Relaxed structures from a DFT study of interstitial H next to interstitial O in SiO2 (P3221)

They can include metastable forms and reference structures, such as a clean host or a free molecule. Learned potentials proposed many of the starting structures, and made any amorphous part.

A periodic cell (HO97Si48, charge -1), relaxed in HSE06:
146
Lattice="-12.2981 4.2602 0 -2.4596 -12.7805 0 7.3788 4.2602 10.8321" pbc="T T T"
Si -8.542 -6.281 0
Si -3.486 -6.26 0.063
Si -13.447 -6.249 0.071
Si -11.091 -2.074 0.1
O -4.628 -10.317 0.633
O -7.079 -6.041 0.612
O -11.987 2.514 0.593
O -7.052 2.514 0.626
O -2.057 -6.077 0.706
O -12.005 -6.002 0.745
O -9.594 -1.8 0.659
O -4.597 -1.702 0.677
O -4.61 -6.708 1.146
O -7.073 -2.417 1.085
O -2.154 -2.441 1.143
O -4.616 1.699 1.127
O -9.522 1.758 1.096
O -2.181 -10.985 1.217
O -9.529 -6.74 1.19
O -12.03 -2.6 1.268
Si -10.974 2.013 1.748
Si -3.662 -10.811 1.829
Si -6.061 -6.51 1.774
Si -8.52 -2.257 1.758
Si -3.599 -2.261 1.818
Si -6.059 1.974 1.774
Si -10.959 -6.468 1.874
Si -1.162 -6.612 2.092
O -2.136 -8.011 2.173
O -6.581 -7.893 2.428
O -8.905 -3.692 2.377
O -4.156 -3.642 2.427
O -1.702 0.541 2.397
O -6.629 0.609 2.398
O -11.474 0.666 2.433
O -11.45 -7.839 2.545
O -1.28 -5.069 2.752
O -6.036 -5.388 2.936
O -8.461 -1.165 2.946
O 1.426 -1.106 2.879
O -5.948 3.073 2.942
O -10.835 -5.328 3.019
O -3.523 -1.202 3.035
O -3.721 -9.784 3.067
Si -0.202 -4.202 3.534
Si -7.483 -8.559 3.583
Si -2.74 -8.574 3.551
Si -9.758 -4.269 3.61
Si -5.08 -4.272 3.59
Si -7.537 -0.013 3.576
Si -2.596 -0.023 3.616
Si -9.968 4.247 3.618
H -0.2 -7.949 3.667
O -0.567 -7.068 3.658
O -8.469 1.116 4.241
O -3.544 1.122 4.231
O -8.454 -7.486 4.273
O -3.616 -7.455 4.324
O -6.002 -3.128 4.251
O -1.012 -3.006 4.265
O 1.34 1.056 4.283
O -10.476 -3.093 4.389
O -1.745 -9.245 4.657
O -8.793 -4.966 4.68
O 0.755 -4.869 4.662
O -6.568 -0.611 4.714
O -4.086 3.617 4.743
O -4.178 -4.926 4.752
O -1.655 -0.555 4.815
O -9.059 3.597 4.776
Si -8.469 -6.348 5.41
Si -3.629 -6.284 5.423
Si 1.316 -6.193 5.37
Si -6.102 -1.993 5.391
Si -8.547 2.217 5.416
Si -3.607 2.232 5.397
Si 1.249 2.218 5.392
Si -1.14 -1.945 5.451
O -2.181 -5.968 6.042
O 2.707 2.483 6.034
O -7.044 -6.177 6.12
O -4.665 -1.752 6.073
O -7.096 2.457 6.062
O -2.174 2.476 6.077
O 0.28 -1.69 6.163
O -9.635 -1.514 6.188
O 0.291 -6.762 6.485
O -7.169 -2.444 6.507
O -4.631 1.74 6.541
O -7.111 6.047 6.515
O -2.192 -2.472 6.562
O 2.736 -2.53 6.567
O 0.275 1.739 6.583
O -4.573 -6.75 6.652
Si -1.147 -6.509 7.147
Si -8.591 -2.167 7.219
Si -3.643 -2.242 7.216
Si -6.071 1.985 7.215
Si -1.171 1.993 7.238
Si 3.74 2.004 7.177
Si -6.028 -6.566 7.302
Si 1.315 -2.248 7.266
O -1.673 -7.9 7.772
O 3.193 -7.849 7.79
O 3.278 0.616 7.845
O -4.172 -3.614 7.865
O 0.77 -3.622 7.896
O -6.574 0.614 7.883
O -1.707 0.638 7.911
O -4.032 4.845 8.002
O -1.058 -5.426 8.347
O -5.983 3.133 8.338
O 3.824 3.131 8.328
O -6.011 -5.386 8.407
O 1.463 -1.16 8.443
O -3.57 -1.131 8.38
O -1.066 3.126 8.377
O 3.883 -5.414 8.457
Si 2.31 -8.513 8.963
Si -0.161 -4.281 9.031
Si -5.067 -4.249 9.047
Si -0.101 4.267 8.968
Si -7.486 0.006 9.074
Si -2.648 0 9.056
Si 2.418 -0.019 9.059
Si -5.063 4.222 9.083
O 1.373 -7.393 9.637
O -1.018 5.403 9.64
O -1.119 -3.168 9.695
O 3.881 -3.118 9.71
O -3.598 1.1 9.728
O 1.483 1.13 9.694
O -6.012 5.388 9.661
O -5.975 -3.138 9.767
O 5.725 3.634 10.098
O 0.881 3.655 10.09
O -4.08 -4.88 10.154
O 0.768 -4.909 10.191
O -1.692 -0.653 10.178
O -6.524 -0.63 10.193
O 3.385 -0.618 10.19
O -4.218 3.571 10.278
Si 1.305 -6.293 10.81
Si 1.365 2.294 10.798
Si 6.226 2.269 10.797
Si -1.117 6.519 10.795
